Relaxed structures from a DFT study of an O vacancy holding one H in amorphous In-Ga-Zn oxide (In:Ga:Zn = 3:2:1)

They can include metastable forms and reference structures, such as a clean host or a free molecule. Learned potentials proposed many of the starting structures, and made any amorphous part.

A periodic cell (Ga24HIn36O101Zn12, charge +1), relaxed in HSE06:
174
Lattice="13.0718 0 0 0 13.0718 0 0 0 13.0718" pbc="T T T"
O 6.152 2.244 0.004
In 1.044 6.791 0.158
O 9.004 1.558 0.285
O 2.304 10.747 0.302
In 2.263 12.813 0.255
O 3.613 2.648 0.368
In 12.643 2.662 0.425
O 9.489 6.641 0.386
Ga 6.001 8.924 0.426
O 4.451 13.002 0.396
O 11.053 3.926 0.463
Ga 11.113 5.749 0.488
Zn 9.709 8.545 0.571
O 7.842 9.248 0.64
Zn 9.211 3.432 0.761
O 6.569 6.106 0.856
Ga 1.048 9.75 1.14
O 11.716 0.944 1.224
Ga 4.881 1.578 1.181
Ga 2.346 3.651 1.273
O 3.345 5.411 1.435
H 2.654 6.13 1.387
Ga 5.503 11.77 1.35
O 7.248 12.289 1.436
O 12.597 10.724 1.664
O 0.584 3.216 2.211
O 11.72 6.109 2.194
O 2.016 0.156 2.313
O 5.71 8.794 2.252
O 8.611 3.99 2.53
O 9.86 9.011 2.536
O 4.348 11.168 2.586
In 7.18 5.468 2.729
O 5.108 1.159 2.939
O 1.798 9.702 2.864
Ga 11.431 0.645 3.022
O 2.984 3.403 3.05
In 7.699 9.059 3.034
Ga 4.116 9.285 3.148
O 10.289 12.301 3.06
Zn 8.305 12.656 3.084
In 11.214 10.405 3.238
In 12.644 4.66 3.435
O 8.336 6.988 3.45
O 3.246 7.621 3.363
In 1.115 11.69 3.393
O 11.024 2.369 3.632
In 10.528 7.18 3.63
In 1.45 1.869 3.698
In 3.488 5.59 3.667
Ga 9.252 2.852 3.789
O 5.513 4.898 3.779
O 8.161 1.377 3.903
In 1.179 7.917 3.939
O 7.694 10.995 3.892
O 12.98 0.453 4.039
O 12.206 8.503 4.033
O 1.302 5.795 4.142
In 4.182 12.526 4.115
In 4.548 2.715 4.308
O 12.594 11.111 4.666
O 11.275 5.491 4.764
O 4.392 9.906 4.826
O 3.096 1.265 4.862
O 0.268 3.247 5.052
O 2.383 11.69 5.129
O 7.261 8.791 5.165
O 3.525 4.513 5.509
Zn 8.08 7.125 5.595
O 9.472 3.106 5.66
Ga 7.853 10.523 5.655
In 11.511 2.4 5.819
O 9.94 7.546 5.812
In 7.6 1.675 5.87
O 5.869 2.869 5.867
Zn 12.629 9.546 5.902
Zn 2.809 9.879 5.928
In 1.488 4.702 6.04
O 1.36 8.588 5.99
Zn 5.502 8.935 6.024
Ga 12.695 12.537 5.979
In 5.555 5.071 6.079
O 4.934 12.772 6.085
O 11.078 0.369 6.211
O 7.561 5.421 6.168
O 4.942 7.089 6.24
O 9.589 10.441 6.243
O 7.857 12.688 6.339
Ga 11.354 6.394 6.397
In 2.869 0.068 6.664
O 0.845 0.666 6.704
O 13.048 5.729 7.038
O 11.956 8.177 7.18
O 6.641 10.458 7.217
O 12.668 11.114 7.204
Ga 6.236 12.265 7.24
In 8.803 4.332 7.348
In 9.78 12.224 7.29
O 3.879 9.221 7.52
In 9.997 8.847 7.635
O 8.009 2.45 7.764
O 10.464 5.48 7.779
O 11.97 2.674 7.917
O 1.94 3.897 7.885
Ga 4.176 7.257 7.893
In 0.735 7.58 7.885
O 3.147 1.493 8.189
In 0.917 2.104 8.206
O 4.885 5.257 8.164
O 8.099 8.155 8.295
In 3.904 3.406 8.447
O 2.515 6.732 8.47
O 2.957 11.973 8.465
O 6.509 0.054 8.83
O 10.387 10.651 8.834
Ga 3.652 10.349 8.948
O 9.37 0.215 9.008
In 11.978 4.724 8.997
Ga 12.203 11.112 8.968
Ga 6.933 1.828 9.096
In 6.708 9.334 9.239
O 8.096 4.998 9.325
O 5.243 7.655 9.432
In 10.849 1.518 9.507
O 5.668 3.066 9.489
O 12.252 12.902 9.496
Ga 3.008 0.327 9.748
O 0.012 6.588 9.666
Zn 8.838 6.893 9.657
In 6.141 5.692 9.821
O 10.389 7.987 9.761
O 5.242 10.691 9.842
O 10.43 3.52 9.934
Zn 8.006 12.301 9.936
In 1.834 5.453 10.05
O 12.984 9.781 9.965
O 1.338 1.255 10.088
O 2.709 9.335 10.134
O 0.399 3.837 10.162
O 3.039 3.601 10.51
Zn 9.79 9.737 10.535
Ga 8.779 3.806 10.611
O 8.006 10.44 10.627
O 4.482 0.931 10.717
O 7.965 2.126 10.654
Zn 3.793 8.003 10.895
In 12.118 8.053 10.98
Ga 13.053 0.318 11.149
O 7.478 6.945 11.087
O 2.793 12.147 11.211
Ga 1.533 2.835 11.322
In 1.478 10.402 11.368
In 5.014 12.101 11.42
In 4.805 2.859 11.497
O 11.495 1.333 11.601
O 5.428 4.847 11.551
O 2.722 6.468 11.653
O 7.123 12.775 11.666
O 0.071 11.842 12.087
O 10.764 9.318 12.211
Ga 7.533 1.368 12.32
O 8.443 4.368 12.291
O 12.249 6.439 12.318
O 1.039 1.356 12.534
O 4.841 7.992 12.528
Ga 7.911 6.095 12.636
O 0.581 8.837 12.623
O 9.97 11.913 12.742
O 1.226 3.968 12.843
In 7.996 11.193 12.823
In 4.618 6.022 12.948
O 5.716 10.681 12.903
Zn 11.669 10.898 12.945
Ga 10.481 0.558 12.99

A periodic cell (Ga24HIn36O101Zn12, charge +1), relaxed in r2SCAN:
174
Lattice="13.0718 0 0 0 13.0718 0 0 0 13.0718" pbc="T T T"
O 6.142 2.244 0.001
O 9.011 1.55 0.312
O 3.582 2.668 0.323
O 2.343 10.691 0.311
In 2.298 12.775 0.28
In 12.581 2.614 0.362
O 9.532 6.744 0.394
O 4.475 13.002 0.406
Ga 11.105 5.769 0.543
Ga 5.961 8.869 0.461
O 11.038 3.936 0.555
Zn 9.799 8.675 0.677
O 7.824 9.185 0.693
Zn 9.189 3.425 0.772
O 6.555 6.11 0.858
H 10.3 10.492 1.111
O 11.691 0.871 1.192
Ga 4.851 1.608 1.175
Ga 2.298 3.674 1.2
O 2.865 5.546 1.175
Ga 1.19 9.638 1.237
Ga 5.547 11.771 1.361
O 7.29 12.329 1.417
O 12.813 10.722 1.782
O 0.575 3.187 2.134
O 11.788 6.13 2.215
O 2.087 0.138 2.347
O 5.647 8.757 2.287
O 8.616 3.973 2.538
O 4.378 11.188 2.588
In 7.165 5.432 2.73
O 9.822 8.911 2.738
O 5.098 1.216 2.945
O 1.964 9.672 2.947
Ga 11.412 0.669 3.009
O 2.986 3.427 2.961
In 7.657 9.019 3.062
O 10.241 12.362 3.125
Zn 8.272 12.681 3.111
Ga 4.052 9.299 3.173
In 11.171 10.435 3.156
In 12.573 4.576 3.427
In 3.358 5.543 3.434
In 1.057 11.674 3.379
O 8.285 6.93 3.503
O 3.252 7.58 3.456
O 11.019 2.409 3.616
In 1.448 1.862 3.662
O 5.452 4.814 3.698
In 10.536 7.151 3.696
Ga 9.228 2.851 3.829
O 8.062 1.415 3.942
O 7.64 11.015 3.879
O 12.967 0.464 4.01
O 1.228 5.772 4.091
In 1.206 7.906 4.063
O 12.251 8.486 4.065
In 4.146 12.556 4.097
In 4.522 2.767 4.309
O 12.526 11.115 4.686
O 11.246 5.436 4.802
O 4.372 9.945 4.846
O 3.079 1.306 4.882
O 0.285 3.236 5.041
O 2.339 11.697 5.127
O 7.294 8.806 5.19
O 3.502 4.579 5.406
Zn 8.05 7.105 5.609
Ga 7.868 10.562 5.642
O 9.469 3.074 5.686
In 11.528 2.374 5.833
In 7.506 1.656 5.917
O 9.921 7.498 5.85
Zn 12.569 9.535 5.892
In 1.493 4.75 6.016
In 5.505 5.185 5.984
Zn 5.534 9.037 6.039
Zn 2.799 9.908 5.957
Ga 12.681 12.505 6.022
O 5.649 2.866 6.105
O 7.545 5.346 6.071
O 1.348 8.634 6.071
O 4.932 12.791 6.103
O 11.069 0.349 6.236
O 5.026 7.182 6.24
O 9.597 10.437 6.256
O 7.84 12.657 6.348
Ga 11.355 6.362 6.433
In 2.829 0.03 6.667
O 0.81 0.673 6.732
O 13.053 5.709 7.085
O 11.94 8.159 7.2
O 6.639 10.431 7.238
O 12.685 11.07 7.248
In 8.777 4.315 7.344
Ga 6.215 12.233 7.276
In 9.774 12.21 7.331
O 3.879 9.237 7.534
In 9.962 8.815 7.639
O 8.014 2.409 7.777
O 2.132 3.888 7.817
O 10.439 5.465 7.809
O 11.976 2.661 7.919
Ga 4.198 7.304 7.861
In 4.202 3.215 8.028
In 0.719 7.651 7.968
O 4.888 5.24 8.116
O 3.152 1.44 8.185
In 0.971 2.152 8.239
O 2.522 6.72 8.285
O 8.068 8.079 8.274
O 2.936 11.924 8.48
O 10.387 10.599 8.87
O 6.552 13.051 8.881
O 9.361 0.232 9.037
In 11.967 4.707 9.018
Ga 3.632 10.312 8.994
Ga 12.212 11.03 9.014
Ga 7.01 1.746 9.153
O 8.085 4.96 9.335
In 6.722 9.287 9.27
O 5.718 3.009 9.442
O 5.231 7.621 9.436
In 10.896 1.501 9.513
O 12.221 12.81 9.568
In 2.035 5.222 9.681
O 0.102 6.492 9.705
Zn 8.822 6.84 9.651
O 10.381 7.91 9.745
Ga 3.009 0.272 9.761
In 6.112 5.642 9.817
O 5.229 10.622 9.883
O 10.446 3.507 9.989
O 0.458 3.689 9.994
O 13.031 9.658 9.987
Zn 8.1 12.234 10.011
O 1.335 1.151 10.091
O 2.692 9.246 10.155
O 3.048 3.47 10.472
Zn 9.837 9.687 10.583
O 4.5 0.864 10.702
O 7.984 2.112 10.721
Ga 8.783 3.802 10.653
O 8.032 10.361 10.654
Zn 3.84 7.951 10.898
In 12.108 7.901 10.961
O 7.457 6.957 11.081
Ga 0.005 0.23 11.182
O 2.78 12.084 11.232
Ga 1.553 2.767 11.284
In 4.812 2.82 11.422
O 2.809 6.294 11.399
In 1.49 10.299 11.447
In 5.037 12.052 11.438
O 11.585 1.384 11.62
O 5.443 4.806 11.573
O 7.122 12.726 11.683
O 0.042 11.747 12.149
O 10.921 9.22 12.161
O 8.49 4.434 12.321
O 12.304 6.3 12.335
O 9.935 11.999 12.315
Ga 7.519 1.306 12.376
O 1.074 1.346 12.555
O 4.756 7.923 12.595
O 1.138 4.016 12.741
Ga 7.937 6.17 12.654
In 1.263 6.298 12.799
Ga 10.463 0.548 12.913
O 0.957 8.416 12.945
O 5.733 10.64 12.936
In 8.056 11.14 12.858
In 4.57 5.919 13.015
Zn 11.571 10.907 13.047

A periodic cell (Ga24HIn36O101Zn12, charge +1), relaxed in HSE06:
174
Lattice="13.0718 0 0 0 13.0718 0 0 0 13.0718" pbc="T T T"
O 9.006 1.561 0.274
O 3.585 2.665 0.325
O 2.361 10.735 0.321
In 2.296 12.801 0.299
In 12.591 2.622 0.379
O 9.555 6.721 0.37
O 4.473 13.002 0.414
O 11.055 3.947 0.496
Ga 11.143 5.775 0.515
Ga 5.97 8.895 0.458
Zn 9.795 8.661 0.656
O 7.835 9.212 0.665
Zn 9.209 3.43 0.757
O 6.582 6.066 0.871
H 10.437 10.463 1.144
O 11.674 0.901 1.184
Ga 4.857 1.605 1.17
Ga 2.311 3.688 1.2
O 2.886 5.55 1.169
Ga 1.248 9.683 1.289
Ga 5.554 11.773 1.367
O 7.299 12.306 1.409
O 12.902 10.775 1.849
O 0.581 3.202 2.139
O 11.814 6.12 2.191
O 5.668 8.77 2.279
O 2.134 0.142 2.371
O 8.619 3.956 2.533
O 4.444 11.197 2.643
O 9.835 8.91 2.729
In 7.173 5.411 2.752
O 5.096 1.234 2.932
Ga 11.432 0.648 2.999
O 2.991 3.443 2.957
O 2.023 9.692 2.985
In 7.675 9.009 3.061
In 11.224 10.421 3.121
O 10.284 12.33 3.108
Zn 8.312 12.64 3.099
Ga 4.067 9.293 3.181
In 12.602 4.6 3.431
O 3.247 7.562 3.395
In 1.074 11.693 3.422
In 3.381 5.542 3.462
O 8.301 6.92 3.477
O 11.031 2.376 3.623
In 1.45 1.872 3.654
O 5.442 4.849 3.688
In 10.56 7.163 3.664
Ga 9.247 2.828 3.808
O 8.125 1.374 3.916
O 7.679 10.979 3.881
O 12.992 0.465 3.979
In 1.234 7.905 4.046
O 12.284 8.488 4.023
O 1.246 5.771 4.098
In 4.113 12.625 4.059
In 4.535 2.78 4.292
O 12.534 11.119 4.715
O 11.242 5.457 4.754
O 3.074 1.338 4.874
O 4.366 9.86 4.866
O 0.27 3.227 5.035
O 2.373 11.713 5.136
O 7.287 8.778 5.181
O 3.501 4.558 5.419
Zn 8.068 7.08 5.572
Ga 7.851 10.527 5.643
O 9.481 3.065 5.671
In 11.52 2.34 5.82
O 9.928 7.499 5.836
In 7.531 1.658 5.869
O 5.792 2.879 5.927
Zn 12.588 9.524 5.885
In 1.496 4.704 6
O 1.36 8.613 6.045
Zn 5.531 8.956 6.032
Zn 2.81 9.912 5.972
In 5.496 5.109 6.051
O 7.525 5.362 6.108
Ga 12.697 12.465 6.077
O 4.92 12.799 6.068
O 11.095 0.323 6.269
O 5.003 7.117 6.292
O 9.566 10.428 6.284
O 7.838 12.672 6.335
Ga 11.338 6.346 6.401
In 2.861 0.06 6.662
O 0.829 0.652 6.729
O 13.048 5.701 7.009
O 11.935 8.149 7.179
O 6.617 10.446 7.213
Ga 6.209 12.252 7.232
In 8.756 4.299 7.328
O 12.75 11.035 7.284
In 9.751 12.204 7.317
In 9.963 8.807 7.631
O 3.86 9.228 7.569
O 7.991 2.412 7.754
O 10.444 5.41 7.757
O 11.971 2.63 7.913
O 2.016 3.907 7.86
Ga 4.177 7.303 7.898
In 0.708 7.574 7.871
O 3.122 1.464 8.196
In 0.936 2.117 8.231
O 4.87 5.215 8.172
O 2.504 6.727 8.346
O 8.059 8.128 8.29
In 4.012 3.305 8.356
O 2.955 11.948 8.476
O 6.527 0.003 8.841
O 10.409 10.588 8.852
O 9.367 0.205 9.026
In 11.935 4.66 8.987
Ga 3.62 10.328 9.009
Ga 12.222 11.016 9.032
Ga 6.976 1.766 9.12
In 6.696 9.327 9.241
O 8.068 4.963 9.325
In 10.883 1.47 9.518
O 5.704 3.014 9.502
O 5.231 7.626 9.454
O 0.022 6.48 9.633
Zn 8.776 6.862 9.649
O 12.234 12.803 9.571
O 10.36 7.898 9.712
Ga 2.986 0.276 9.766
In 1.906 5.288 9.754
In 6.107 5.655 9.853
O 5.222 10.652 9.884
O 10.424 3.475 9.953
O 0.412 3.714 10.043
Zn 8.044 12.258 9.985
O 1.318 1.178 10.098
O 13.015 9.676 10.067
O 2.711 9.294 10.213
O 3.034 3.5 10.449
Zn 9.811 9.689 10.546
Ga 8.77 3.79 10.623
O 8.012 10.381 10.628
O 4.462 0.886 10.718
O 7.975 2.102 10.685
In 12.076 7.897 10.912
Zn 3.831 7.952 10.918
O 7.449 6.925 11.103
Ga 13.069 0.232 11.191
O 2.757 12.108 11.24
Ga 1.528 2.782 11.282
O 2.746 6.331 11.409
In 5.005 12.069 11.445
In 4.795 2.827 11.471
In 1.487 10.313 11.487
O 11.571 1.365 11.609
O 5.37 4.825 11.581
O 7.09 12.741 11.673
O 10.885 9.201 12.122
O 0.037 11.757 12.166
Ga 7.517 1.321 12.343
O 8.483 4.409 12.295
O 12.351 6.359 12.335
O 9.91 11.995 12.35
O 1.066 1.353 12.559
O 4.782 7.917 12.607
Ga 7.955 6.139 12.663
O 1.153 4.018 12.751
In 8.025 11.156 12.825
Ga 10.456 0.548 12.912
In 1.286 6.353 12.872
O 5.717 10.654 12.932
O 1.01 8.437 13.047
Zn 11.56 10.887 12.994
O 6.141 2.239 13.066
In 4.605 5.939 13.066

A periodic cell (Ga24HIn36O101Zn12, charge +1), relaxed in r2SCAN:
174
Lattice="13.0718 0 0 0 13.0718 0 0 0 13.0718" pbc="T T T"
O 9.001 1.552 0.319
O 3.579 2.767 0.313
In 2.155 12.636 0.277
In 12.582 2.635 0.376
O 9.456 6.646 0.397
O 4.393 12.999 0.427
Ga 11.065 5.733 0.542
Ga 5.938 8.894 0.475
O 2.085 10.465 0.5
O 11.006 3.905 0.593
Zn 9.715 8.547 0.596
O 7.811 9.201 0.642
Zn 9.151 3.425 0.797
O 6.515 6.121 0.855
O 11.731 0.896 1.241
Ga 4.768 1.626 1.155
Ga 2.284 3.744 1.211
O 2.841 5.611 1.181
Ga 0.79 9.176 1.206
Ga 5.603 11.891 1.356
O 7.349 12.41 1.366
O 12.597 10.567 1.719
H 2.465 10.317 1.966
O 0.563 3.245 2.138
O 11.718 6.163 2.211
O 2.022 0.191 2.282
O 5.702 8.746 2.31
O 9.823 9.038 2.53
O 8.593 4.007 2.561
In 7.169 5.499 2.729
O 4.648 11.251 2.698
O 5.081 1.27 2.925
Ga 11.425 0.691 3.046
O 2.972 3.499 2.968
In 7.691 9.094 3.039
O 2.334 10.114 2.955
O 10.271 12.356 3.097
Zn 8.302 12.735 3.076
Ga 4.196 9.357 3.276
In 11.16 10.436 3.304
In 12.559 4.632 3.428
In 3.351 5.66 3.437
O 3.248 7.713 3.441
In 1.088 11.785 3.424
O 8.309 7.013 3.478
O 11.003 2.422 3.636
In 1.453 1.935 3.658
O 5.449 4.898 3.693
In 10.483 7.205 3.664
In 1.075 7.953 3.671
O 8.069 1.437 3.949
Ga 9.22 2.891 3.851
O 7.718 11.066 3.86
O 12.983 0.527 4.048
O 1.211 5.826 4.054
O 12.084 8.579 4.131
In 4.203 12.581 4.162
In 4.511 2.827 4.277
O 12.611 11.165 4.696
O 11.207 5.484 4.785
O 3.083 1.339 4.87
O 4.456 10.04 4.938
O 0.278 3.283 5.037
O 7.318 8.874 5.178
O 2.376 11.748 5.189
O 3.502 4.656 5.39
Zn 8.028 7.163 5.629
Ga 7.901 10.622 5.633
O 9.472 3.101 5.702
In 11.534 2.409 5.843
In 7.458 1.662 5.908
O 9.899 7.541 5.861
O 1.333 8.591 5.864
Zn 12.627 9.542 5.894
Zn 2.783 9.859 5.891
In 1.495 4.804 5.984
In 5.514 5.22 5.966
O 7.559 5.383 6.043
O 5.636 2.913 6.078
Zn 5.584 9.09 6.12
Ga 12.71 12.543 6.054
O 4.979 12.895 6.142
O 11.083 0.371 6.224
O 9.642 10.477 6.223
O 5.094 7.228 6.255
Ga 11.326 6.388 6.419
O 7.848 12.66 6.351
In 2.844 0.076 6.697
O 0.82 0.71 6.77
O 13.023 5.705 7.054
O 11.946 8.176 7.208
O 12.676 11.091 7.249
In 8.768 4.337 7.331
O 6.68 10.451 7.281
Ga 6.226 12.242 7.296
In 9.791 12.242 7.328
O 3.851 9.247 7.527
In 9.979 8.857 7.632
O 7.983 2.426 7.76
O 2.125 3.925 7.798
O 10.42 5.507 7.822
Ga 4.211 7.327 7.849
O 11.96 2.687 7.93
In 0.738 7.607 7.857
In 4.192 3.25 8.019
O 4.903 5.262 8.1
O 3.154 1.475 8.213
O 2.536 6.72 8.239
In 0.969 2.197 8.262
O 8.105 8.104 8.302
O 2.963 11.953 8.518
O 6.534 0.005 8.891
O 10.364 10.628 8.87
O 9.352 0.245 9.039
In 11.961 4.741 9.026
Ga 3.639 10.32 8.993
Ga 12.194 11.076 9.011
Ga 6.998 1.773 9.151
O 8.091 4.961 9.331
In 6.738 9.28 9.31
O 5.702 3.026 9.445
O 5.233 7.638 9.433
In 10.874 1.531 9.532
Zn 8.872 6.835 9.648
O 12.194 12.848 9.584
In 2.022 5.249 9.672
O 0.12 6.504 9.671
Ga 3 0.279 9.793
In 6.118 5.658 9.804
O 10.418 7.933 9.809
O 5.239 10.623 9.901
O 10.454 3.533 10.019
O 0.452 3.686 9.992
Zn 8.053 12.244 9.963
O 1.342 1.15 10.099
O 2.684 9.252 10.129
O 12.959 9.774 10.051
O 3.041 3.5 10.467
Zn 9.858 9.683 10.594
O 4.472 0.869 10.735
O 7.984 2.106 10.714
Ga 8.776 3.798 10.654
O 8.06 10.39 10.669
Zn 3.827 7.964 10.888
In 12.165 7.941 11.007
O 7.47 6.96 11.057
Ga 13.061 0.285 11.186
Ga 1.558 2.798 11.303
O 2.792 12.02 11.316
In 4.803 2.851 11.421
O 2.804 6.307 11.403
In 1.477 10.253 11.464
In 5.018 12.061 11.461
O 5.451 4.841 11.572
O 11.514 1.342 11.655
O 7.135 12.732 11.667
O 0.159 11.852 12.214
O 8.421 4.382 12.325
O 12.237 6.241 12.314
O 10.854 9.279 12.273
Ga 7.51 1.312 12.382
O 1.052 1.403 12.548
O 0.719 8.434 12.477
Ga 7.863 6.117 12.627
O 4.754 7.952 12.585
O 1.126 4.061 12.743
O 10.008 11.878 12.736
In 1.212 6.307 12.772
In 8.019 11.138 12.824
Ga 10.466 0.534 13.021
In 4.53 5.941 13.005
O 5.719 10.678 12.973
Zn 11.702 10.901 13.039
O 6.101 2.211 13.054

A periodic cell (Ga24HIn36O101Zn12, charge +1), relaxed in HSE06:
174
Lattice="13.0718 0 0 0 13.0718 0 0 0 13.0718" pbc="T T T"
O 8.996 1.552 0.296
O 3.584 2.763 0.322
In 2.13 12.634 0.27
In 12.598 2.643 0.404
O 9.479 6.633 0.377
O 4.385 12.986 0.433
Ga 11.089 5.73 0.531
Ga 5.945 8.921 0.469
O 2.074 10.478 0.489
O 11.019 3.905 0.551
Zn 9.705 8.541 0.584
O 7.812 9.219 0.618
Zn 9.165 3.421 0.789
O 6.535 6.076 0.874
O 11.715 0.918 1.234
Ga 4.766 1.606 1.153
Ga 2.302 3.759 1.218
O 2.863 5.62 1.189
Ga 0.791 9.183 1.201
Ga 5.605 11.886 1.358
O 7.356 12.372 1.368
O 12.569 10.525 1.664
H 2.475 10.338 1.949
O 0.573 3.262 2.15
O 11.723 6.145 2.206
O 1.989 0.193 2.255
O 5.718 8.77 2.299
O 9.823 9.023 2.527
O 8.591 3.992 2.559
O 4.696 11.267 2.739
In 7.17 5.477 2.754
O 5.08 1.264 2.913
O 2.366 10.141 2.933
Ga 11.449 0.668 3.041
O 2.98 3.506 2.971
In 7.699 9.081 3.043
O 10.319 12.319 3.081
Zn 8.341 12.688 3.068
Ga 4.202 9.356 3.272
In 11.2 10.41 3.265
In 12.585 4.654 3.44
O 3.254 7.71 3.426
In 3.376 5.667 3.476
O 8.319 6.997 3.467
In 1.148 11.8 3.465
O 11.019 2.391 3.642
In 10.489 7.205 3.65
In 1.084 7.937 3.629
In 1.458 1.94 3.651
O 5.435 4.94 3.694
Ga 9.242 2.866 3.827
O 8.14 1.391 3.925
O 7.751 11.029 3.874
O 13.007 0.526 4.041
O 1.23 5.823 4.061
O 12.084 8.575 4.114
In 4.236 12.605 4.171
In 4.526 2.823 4.257
O 12.643 11.163 4.673
O 3.087 1.337 4.845
O 11.211 5.498 4.759
O 4.457 9.985 4.944
O 0.27 3.275 5.035
O 7.306 8.844 5.173
O 2.422 11.755 5.198
O 3.498 4.631 5.407
Zn 8.04 7.139 5.611
Ga 7.888 10.582 5.643
O 9.477 3.097 5.686
In 11.524 2.391 5.832
O 1.336 8.579 5.846
In 7.513 1.674 5.868
O 5.794 2.918 5.883
O 9.9 7.536 5.866
Zn 12.635 9.533 5.873
Zn 2.793 9.845 5.899
In 1.499 4.765 5.978
In 5.502 5.141 6.031
O 7.533 5.397 6.097
Zn 5.574 9.02 6.109
Ga 12.72 12.527 6.053
O 4.969 12.89 6.142
O 11.099 0.356 6.227
O 5.075 7.164 6.306
O 9.615 10.464 6.254
O 7.853 12.681 6.346
Ga 11.319 6.38 6.401
In 2.866 0.103 6.693
O 0.836 0.692 6.763
O 13.027 5.706 7.001
O 11.946 8.169 7.194
O 12.687 11.079 7.239
In 8.755 4.331 7.328
O 6.666 10.464 7.255
In 9.785 12.236 7.308
Ga 6.24 12.262 7.275
In 9.989 8.85 7.638
O 3.845 9.24 7.552
O 7.97 2.439 7.749
O 2.02 3.947 7.845
O 10.433 5.457 7.781
In 0.734 7.568 7.783
O 11.956 2.666 7.923
Ga 4.197 7.326 7.888
O 3.127 1.495 8.221
O 4.887 5.234 8.161
In 0.932 2.169 8.253
O 2.52 6.741 8.303
O 8.111 8.152 8.337
In 4.009 3.337 8.361
O 2.969 11.973 8.516
O 6.528 0.027 8.872
O 10.385 10.623 8.857
O 9.366 0.225 9.019
In 11.938 4.715 9.008
Ga 3.639 10.339 8.998
Ga 12.203 11.077 9.001
Ga 6.978 1.793 9.13
O 8.083 4.974 9.334
In 6.726 9.324 9.29
In 10.86 1.513 9.53
O 5.698 3.027 9.514
O 5.242 7.646 9.451
O 0.056 6.508 9.624
O 12.211 12.856 9.564
In 1.908 5.321 9.738
Zn 8.844 6.867 9.677
Ga 2.978 0.283 9.799
In 6.121 5.675 9.843
O 10.421 7.925 9.808
O 5.242 10.659 9.893
O 10.438 3.514 9.989
O 0.416 3.715 10.032
Zn 8.034 12.27 9.957
O 1.33 1.18 10.1
O 12.954 9.795 10.075
O 2.715 9.296 10.172
O 3.034 3.533 10.449
Ga 8.769 3.793 10.635
Zn 9.852 9.688 10.572
O 4.437 0.89 10.75
O 7.987 2.098 10.689
O 8.056 10.409 10.655
Zn 3.824 7.966 10.908
In 12.165 7.948 11.001
O 7.463 6.932 11.091
Ga 13.05 0.298 11.178
Ga 1.534 2.822 11.301
O 2.776 12.041 11.32
O 2.757 6.336 11.423
In 4.792 2.857 11.477
In 1.467 10.265 11.47
In 5 12.081 11.466
O 11.496 1.327 11.633
O 5.389 4.857 11.582
O 7.116 12.741 11.667
O 0.158 11.873 12.207
O 8.418 4.361 12.311
O 12.274 6.266 12.33
O 10.838 9.273 12.251
Ga 7.511 1.324 12.357
O 1.032 1.427 12.538
O 0.713 8.451 12.477
Ga 7.878 6.09 12.649
O 4.77 7.948 12.601
O 9.997 11.889 12.725
O 1.149 4.074 12.759
In 1.225 6.345 12.836
In 8.015 11.151 12.808
Ga 10.463 0.54 13.01
In 4.556 5.961 13.049
O 5.703 10.691 12.964
Zn 11.689 10.897 12.999
O 6.099 2.195 13.056
